Relaxed crystal structures

Mg3Ga2O4 (P-3m1), relaxed in r2SCAN:
{"group": "P-3m1", "cell": {"a": 2.997, "c": 13.472}, "sites": [["Mg", "1a", 0, 0, 0], ["Mg", "2d", "1/3", "2/3", 0.1801], ["Ga", "2c", 0, 0, 0.394], ["O", "2c", 0, 0, 0.2613], ["O", "2d", "1/3", "2/3", 0.9102]]}

Mg3Ga2O4 (R-3m), relaxed in r2SCAN:
{"group": "R-3m", "cell": {"a": 2.989, "c": 41.783}, "sites": [["Mg", "3a", 0, 0, 0], ["Mg", "6c", 0, 0, 0.3915], ["Ga", "6c", 0, 0, 0.1272], ["O", "6c", 0, 0, 0.0843], ["O", "6c", 0, 0, 0.3044]]}

Mg3Zn2O4 (R-3m), no spin, relaxed in r2SCAN:
{"group": "R-3m", "cell": {"a": 3.027, "c": 37.354}, "sites": [["Mg", "3a", 0, 0, 0], ["Mg", "6c", 0, 0, 0.3984], ["Zn", "6c", 0, 0, 0.141], ["O", "6c", 0, 0, 0.0935], ["O", "6c", 0, 0, 0.3011]]}

Mg3Ga2O4 (P-3m1), relaxed in r2SCAN:
{"group": "P-3m1", "cell": {"a": 3.007, "c": 90.144}, "sites": [["Mg", "1a", 0, 0, 0], ["O", "2d", "2/3", "1/3", 0.0134], ["Mg", "2d", "1/3", "2/3", 0.0268], ["O", "2c", 0, 0, 0.0402], ["Mg", "2d", "2/3", "1/3", 0.0537], ["O", "2d", "1/3", "2/3", 0.0671], ["Mg", "2c", 0, 0, 0.0806], ["O", "2d", "2/3", "1/3", 0.0928], ["Ga", "2d", "2/3", "1/3", 0.1124], ["O", "2c", 0, 0, 0.12], ["O", "2d", "2/3", "1/3", 0.1487], ["Ga", "2c", 0, 0, 0.1563], ["O", "2c", 0, 0, 0.176], ["Mg", "2d", "2/3", "1/3", 0.1882], ["O", "2d", "1/3", "2/3", 0.2016], ["Mg", "2c", 0, 0, 0.2151], ["O", "2d", "2/3", "1/3", 0.2285], ["Mg", "2d", "1/3", "2/3", 0.2419], ["O", "2c", 0, 0, 0.2553], ["Mg", "2d", "2/3", "1/3", 0.2687], ["O", "2d", "1/3", "2/3", 0.2821], ["Mg", "2c", 0, 0, 0.2955], ["O", "2d", "2/3", "1/3", 0.309], ["Mg", "2d", "1/3", "2/3", 0.3224], ["O", "2c", 0, 0, 0.3358], ["Mg", "2d", "2/3", "1/3", 0.3493], ["O", "2d", "1/3", "2/3", 0.3614], ["Ga", "2d", "1/3", "2/3", 0.3812], ["Ga", "2d", "1/3", "2/3", 0.4106], ["Ga", "2d", "2/3", "1/3", 0.4365], ["Ga", "2c", 0, 0, 0.4619], ["Ga", "2d", "1/3", "2/3", 0.4873]]}

Mg3Ga2O4 (P-3m1), relaxed in r2SCAN:
{"group": "P-3m1", "cell": {"a": 3.01, "c": 101.92}, "sites": [["O", "2d", "1/3", "2/3", 0.0126], ["Ga", "2d", "2/3", "1/3", 0.0194], ["O", "2d", "2/3", "1/3", 0.0368], ["Mg", "2d", "1/3", "2/3", 0.0475], ["O", "2c", 0, 0, 0.0595], ["Mg", "2d", "2/3", "1/3", 0.0713], ["O", "2d", "1/3", "2/3", 0.0832], ["Mg", "2c", 0, 0, 0.095], ["O", "2d", "2/3", "1/3", 0.1069], ["Mg", "2d", "1/3", "2/3", 0.1188], ["O", "2c", 0, 0, 0.1306], ["Mg", "2d", "2/3", "1/3", 0.1425], ["O", "2d", "1/3", "2/3", 0.1543], ["Mg", "2c", 0, 0, 0.1662], ["O", "2d", "2/3", "1/3", 0.178], ["Mg", "2d", "1/3", "2/3", 0.1899], ["O", "2c", 0, 0, 0.2018], ["Mg", "2d", "2/3", "1/3", 0.2136], ["O", "2d", "1/3", "2/3", 0.2255], ["Mg", "2c", 0, 0, 0.2373], ["O", "2d", "2/3", "1/3", 0.2492], ["Mg", "2d", "1/3", "2/3", 0.2611], ["O", "2c", 0, 0, 0.2729], ["Mg", "2d", "2/3", "1/3", 0.2848], ["O", "2d", "1/3", "2/3", 0.2966], ["Mg", "2c", 0, 0, 0.3086], ["O", "2d", "2/3", "1/3", 0.3193], ["Ga", "2d", "2/3", "1/3", 0.3367], ["O", "2c", 0, 0, 0.3435], ["O", "2d", "2/3", "1/3", 0.3689], ["Ga", "2c", 0, 0, 0.3761], ["Ga", "2c", 0, 0, 0.4005], ["Ga", "2d", "1/3", "2/3", 0.4213], ["Ga", "2d", "2/3", "1/3", 0.4436], ["Ga", "2c", 0, 0, 0.466], ["Ga", "2d", "1/3", "2/3", 0.4888]]}

Mg3Ga2O4 (Pm), relaxed in r2SCAN:
{"group": "Pm", "cell": {"a": 5.876, "b": 2.973, "c": 45.888, "beta": 89.93}, "sites": [["Ga", "1a", 0.5, 0, 0.002], ["O", "1b", 0.2708, 0.5, 0.0035], ["O", "1b", 0.7292, 0.5, 0.0035], ["O", "1a", -0.0005, 0, 0.0511], ["O", "1a", 0.4996, 0, 0.0462], ["Mg", "1b", 0.2367, 0.5, 0.0487], ["Mg", "1b", 0.7624, 0.5, 0.0487], ["Mg", "1a", -0.0009, 0, 0.0952], ["Mg", "1a", 0.4991, 0, 0.0951], ["O", "1b", 0.2533, 0.5, 0.095], ["O", "1b", 0.7449, 0.5, 0.095], ["O", "1a", -0.0013, 0, 0.141], ["O", "1a", 0.4987, 0, 0.1412], ["Mg", "1b", 0.2495, 0.5, 0.1411], ["Mg", "1b", 0.7479, 0.5, 0.1411], ["Mg", "1a", -0.0018, 0, 0.187], ["Mg", "1a", 0.4982, 0, 0.1871], ["O", "1b", 0.248, 0.5, 0.1871], ["O", "1b", 0.7484, 0.5, 0.1871], ["O", "1a", -0.0022, 0, 0.2331], ["O", "1a", 0.4978, 0, 0.233], ["Mg", "1b", 0.2477, 0.5, 0.233], ["Mg", "1b", 0.7478, 0.5, 0.233], ["Mg", "1a", -0.0027, 0, 0.279], ["Mg", "1a", 0.4973, 0, 0.279], ["O", "1b", 0.2473, 0.5, 0.279], ["O", "1b", 0.7473, 0.5, 0.279], ["O", "1a", -0.0031, 0, 0.325], ["O", "1a", 0.4969, 0, 0.325], ["Mg", "1b", 0.2469, 0.5, 0.325], ["Mg", "1b", 0.7469, 0.5, 0.325], ["Mg", "1a", -0.0036, 0, 0.3709], ["Mg", "1a", 0.4965, 0, 0.3709], ["O", "1b", 0.2465, 0.5, 0.371], ["O", "1b", 0.7465, 0.5, 0.371], ["O", "1a", -0.0042, 0, 0.417], ["O", "1a", 0.4962, 0, 0.417], ["Mg", "1b", 0.246, 0.5, 0.4169], ["Mg", "1b", 0.746, 0.5, 0.4169], ["Mg", "1a", -0.0039, 0, 0.4629], ["Mg", "1a", 0.495, 0, 0.4629], ["O", "1b", 0.2456, 0.5, 0.4628], ["O", "1b", 0.7456, 0.5, 0.463], ["O", "1a", -0.0014, 0, 0.5089], ["O", "1a", 0.4917, 0, 0.5089], ["Mg", "1b", 0.2451, 0.5, 0.5089], ["Mg", "1b", 0.7451, 0.5, 0.5088], ["Mg", "1a", 0.9849, 0, 0.555], ["Mg", "1a", 0.5045, 0, 0.555], ["O", "1b", 0.2447, 0.5, 0.5573], ["O", "1b", 0.7447, 0.5, 0.5534], ["Ga", "1b", 0.2442, 0.5, 0.6026], ["O", "1a", 0.0201, 0, 0.6001], ["O", "1a", 0.4684, 0, 0.6001], ["Ga", "1a", 0.744, 0, 0.6195], ["O", "1b", 0.2436, 0.5, 0.6457], ["O", "1b", 0.7439, 0.5, 0.6423], ["Ga", "1a", 0.2434, 0, 0.6695], ["Ga", "1b", 0.7432, 0.5, 0.6836], ["O", "1a", 0.9611, 0, 0.6888], ["O", "1a", 0.5256, 0, 0.6887], ["Ga", "1a", 0.0048, 0, 0.7568], ["Ga", "1a", 0.4996, 0, 0.7572], ["Ga", "1b", 0.5016, 0.5, 0.8085], ["Ga", "1b", 0.9988, 0.5, 0.8076], ["Ga", "1a", 0.7577, 0, 0.8498], ["Ga", "1a", 0.2439, 0, 0.8494], ["Ga", "1b", 0.2698, 0.5, 0.8988], ["Ga", "1b", 0.732, 0.5, 0.899], ["Ga", "1a", 0.0016, 0, 0.9354], ["Ga", "1a", 0.5, 0, 0.9427], ["Ga", "1b", 0.0002, 0.5, 0.9809]]}

Mg3Ga2O4 (P21/m), relaxed in r2SCAN:
{"group": "P2_1/m", "cell": {"a": 5.926, "b": 2.98, "c": 45.021, "beta": 88.28}, "sites": [["Mg", "2e", 0.1197, 0.25, 0.0234], ["Mg", "2e", 0.6197, 0.25, 0.0234], ["O", "2e", 0.3697, 0.75, 0.0234], ["O", "2e", 0.8697, 0.75, 0.0234], ["O", "2e", 0.109, 0.25, 0.0701], ["O", "2e", 0.609, 0.25, 0.0701], ["Mg", "2e", 0.359, 0.75, 0.0701], ["Mg", "2e", 0.8589, 0.75, 0.0701], ["Mg", "2e", 0.0983, 0.25, 0.1168], ["Mg", "2e", 0.5983, 0.25, 0.1168], ["O", "2e", 0.3485, 0.75, 0.1168], ["O", "2e", 0.8481, 0.75, 0.1168], ["O", "2e", 0.0877, 0.25, 0.1634], ["O", "2e", 0.5876, 0.25, 0.1636], ["Mg", "2e", 0.3368, 0.75, 0.1635], ["Mg", "2e", 0.8384, 0.75, 0.1635], ["Mg", "2e", 0.0769, 0.25, 0.2103], ["Mg", "2e", 0.5771, 0.25, 0.2101], ["O", "2e", 0.3232, 0.75, 0.2103], ["O", "2e", 0.8308, 0.75, 0.2103], ["O", "2e", 0.0656, 0.25, 0.2596], ["O", "2e", 0.5668, 0.25, 0.2553], ["Mg", "2e", 0.3279, 0.75, 0.2572], ["Mg", "2e", 0.8047, 0.75, 0.2573], ["Ga", "2e", 0.0556, 0.25, 0.305], ["O", "2e", 0.2826, 0.75, 0.3029], ["O", "2e", 0.8293, 0.75, 0.3031], ["Ga", "2e", 0.5503, 0.75, 0.3234], ["O", "2e", 0.049, 0.25, 0.3483], ["O", "2e", 0.5456, 0.25, 0.3473], ["Ga", "2e", 0.0269, 0.75, 0.3735], ["Ga", "2e", 0.5935, 0.25, 0.3904], ["Ga", "2e", 0.2847, 0.75, 0.419], ["Ga", "2e", 0.8382, 0.75, 0.4299], ["Ga", "2e", 0.2976, 0.25, 0.4685], ["Ga", "2e", 0.7573, 0.25, 0.4807]]}

Mg3Ga2O4 (P1), relaxed in r2SCAN:
{"group": "P1", "cell": {"a": 6.533, "b": 5.694, "c": 4.067, "alpha": 89.4, "beta": 89.27, "gamma": 62.41}, "sites": [["Ga", "1a", 0.969, 0.124, 0], ["Ga", "1a", 0, 0.88, 0.5106], ["O", "1a", 0.1998, 0.2573, -0.0508], ["O", "1a", 0.6695, 0.424, 0.9411], ["O", "1a", 0.8603, 0.672, 0.4427], ["O", "1a", 0.3226, 0.5572, 0.4473], ["Mg", "1a", 0.1465, 0.3368, 0.4537], ["Mg", "1a", 0.6425, 0.5396, 0.4444], ["Mg", "1a", 0.3517, 0.4872, 0.95]]}

Mg6Ga2O9 (R-3m), no spin, relaxed in r2SCAN:
{"group": "R-3m", "cell": {"a": 3.024, "c": 65.152}, "sites": [["O", "3a", 0, 0, 0], ["Mg", "6c", 0, 0, 0.3519], ["O", "6c", 0, 0, 0.2963], ["Mg", "6c", 0, 0, 0.0556], ["O", "6c", 0, 0, 0.4074], ["Mg", "6c", 0, 0, 0.2406], ["O", "6c", 0, 0, 0.1095], ["Ga", "6c", 0, 0, 0.1367], ["O", "6c", 0, 0, 0.1862]]}

Mg6Ga2O9 (C2/m), no spin, relaxed in r2SCAN:
{"group": "C2/m", "cell": {"a": 37.518, "b": 2.987, "c": 5.892, "beta": 94.5}, "sites": [["O", "4i", -0.0004, 0.5, 0.2497], ["Ga", "4i", 0.0285, 0, 0.7643], ["Ga", "4i", 0.0517, 0.5, 0.2759], ["O", "4i", 0.0538, 0, 0.0501], ["O", "4i", 0.0537, 0, 0.5036], ["O", "4i", 0.1061, 0.5, 0.3031], ["O", "4i", 0.1114, 0.5, 0.8057], ["Mg", "4i", 0.109, 0, 0.0425], ["Mg", "4i", 0.109, 0, 0.5664], ["Mg", "4i", 0.1655, 0.5, 0.3327], ["Mg", "4i", 0.1657, 0.5, 0.8329], ["O", "4i", 0.1655, 0, 0.0866], ["O", "4i", 0.1655, 0, 0.5789], ["O", "4i", 0.222, 0.5, 0.3608], ["O", "4i", 0.2217, 0.5, 0.861], ["Mg", "4i", 0.2219, 0, 0.1117], ["Mg", "4i", 0.2218, 0, 0.6101]]}

Mg3Ga2O4 (C2/m), relaxed in r2SCAN:
{"group": "C2/m", "cell": {"a": 51.558, "b": 2.999, "c": 5.243, "beta": 91.84}, "sites": [["Mg", "4i", 0.1082, 0, 0.204], ["Mg", "4i", 0.1561, 0, 0.8851], ["Mg", "4i", 0.2031, 0, 0.5678], ["Mg", "4i", 0.25, 0, 0.25], ["Mg", "4i", 0.2969, 0, 0.9331], ["Mg", "4i", 0.3437, 0, 0.6157], ["Ga", "4i", 0.0229, 0, 0.5449], ["Ga", "4i", 0.0511, 0, 0.9142], ["Ga", "4i", 0.3931, 0, 0.2981], ["Ga", "4i", 0.4474, 0, 0.7032], ["O", "4i", 0.0904, 0, 0.8541], ["O", "4i", 0.133, 0, 0.5497], ["O", "4i", 0.1795, 0, 0.2267], ["O", "4i", 0.2265, 0, 0.9089], ["O", "4i", 0.2734, 0, 0.5916], ["O", "4i", 0.3202, 0, 0.2747], ["O", "4i", 0.367, 0, 0.9625], ["O", "4i", 0.41, 0, 0.6217]]}

Mg3Ga2O4 (R-3m), no spin, relaxed in r2SCAN:
{"group": "R-3m", "cell": {"a": 2.975, "c": 119.467}, "sites": [["Mg", "3a", 0, 0, 0], ["O", "6c", 0, 0, 0.3232], ["Mg", "6c", 0, 0, 0.3536], ["O", "6c", 0, 0, 0.0305], ["Mg", "6c", 0, 0, 0.2927], ["O", "6c", 0, 0, 0.3841], ["Mg", "6c", 0, 0, 0.0609], ["O", "6c", 0, 0, 0.2622], ["Mg", "6c", 0, 0, 0.4146], ["O", "6c", 0, 0, 0.0912], ["Ga", "6c", 0, 0, 0.2303], ["O", "6c", 0, 0, 0.4425], ["Ga", "6c", 0, 0, 0.4715], ["Ga", "6c", 0, 0, 0.1759]]}
